Relaxed crystal structures

ScCr(BO3)2 (R-3), relaxed in r2SCAN+U:
{"group": "R-3", "cell": {"a": 4.669, "c": 14.843}, "sites": [["Sc", "3a", 0, 0, 0], ["Cr", "3b", 0, 0, 0.5], ["B", "6c", 0, 0, 0.2447], ["O", "18f", 0.0118, 0.3005, 0.2465]]}

Li4Cr5Ti3O16 (P2), relaxed in r2SCAN+U:
{"group": "P2", "cell": {"a": 5.866, "b": 5.877, "c": 8.252, "beta": 89.6}, "sites": [["Li", "2e", 0.251, 0.25, 0.3736], ["Li", "2e", 0.7505, 0.7492, 0.8755], ["Cr", "1a", 0, 0.2566, 0], ["Cr", "1c", 0.5, 0.2553, 0], ["Cr", "1d", 0.5, 0.7478, 0.5], ["Cr", "2e", 0.7511, 0.4989, 0.2475], ["Ti", "1b", 0, 0.7407, 0.5], ["Ti", "2e", 0.7424, -0.0006, 0.247], ["O", "2e", 0.0213, 0.2462, 0.768], ["O", "2e", 0.7536, 0.0289, 0.0106], ["O", "2e", 0.9773, 0.7531, 0.2621], ["O", "2e", 0.2468, 0.9759, 0.5143], ["O", "2e", 0.2446, 0.472, 0.9921], ["O", "2e", 0.5261, 0.2472, 0.2393], ["O", "2e", 0.7537, 0.5241, 0.4892], ["O", "2e", 0.4737, 0.7526, 0.7413]]}

ZnAlCrO4 (Imma), relaxed in r2SCAN+U:
{"group": "Imma", "cell": {"a": 5.763, "b": 5.816, "c": 8.246}, "sites": [["Zn", "4e", 0, 0.25, 0.6264], ["Al", "4c", 0.25, 0.25, 0.25], ["Cr", "4a", 0, 0, 0], ["O", "8h", 0, 0.0308, 0.241], ["O", "8i", 0.2325, 0.25, 0.0198]]}

Li3Cr2VO6 (C2/m), relaxed in r2SCAN+U:
{"group": "C2/m", "cell": {"a": 12.779, "b": 2.917, "c": 5.846, "beta": 104.15}, "sites": [["Li", "2a", 0, 0, 0], ["Li", "4i", 0.3306, 0, 0.6653], ["Cr", "4i", 0.3328, 0, 0.1667], ["V", "2c", 0, 0, 0.5], ["O", "4i", 0.1646, 0, 0.5989], ["O", "4i", 0.1715, 0, 0.0687], ["O", "4i", 0.4952, 0, 0.2611]]}

Li3Cr2VO6 (C2/m), relaxed in r2SCAN+U:
{"group": "C2/m", "cell": {"a": 5.047, "b": 8.746, "c": 5.085, "beta": 109.25}, "sites": [["V", "2b", 0, 0.5, 0], ["Cr", "4g", 0, 0.1665, 0], ["Li", "2c", 0, 0, 0.5], ["Li", "4h", 0, 0.6708, 0.5], ["O", "4i", 0.238, 0, 0.228], ["O", "8j", 0.2445, 0.3311, 0.2278]]}

ZnAlCrO4 (P4122), relaxed in r2SCAN+U:
{"group": "P4_122", "cell": {"a": 5.812, "c": 8.176}, "sites": [["Al", "4a", 0, 0.2447, 0], ["Zn", "4c", 0.249, 0.249, 0.375], ["Cr", "4b", 0.5, 0.2466, 0], ["O", "8d", 0.0224, 0.2411, 0.7669], ["O", "8d", 0.2399, 0.4693, 0.9929]]}
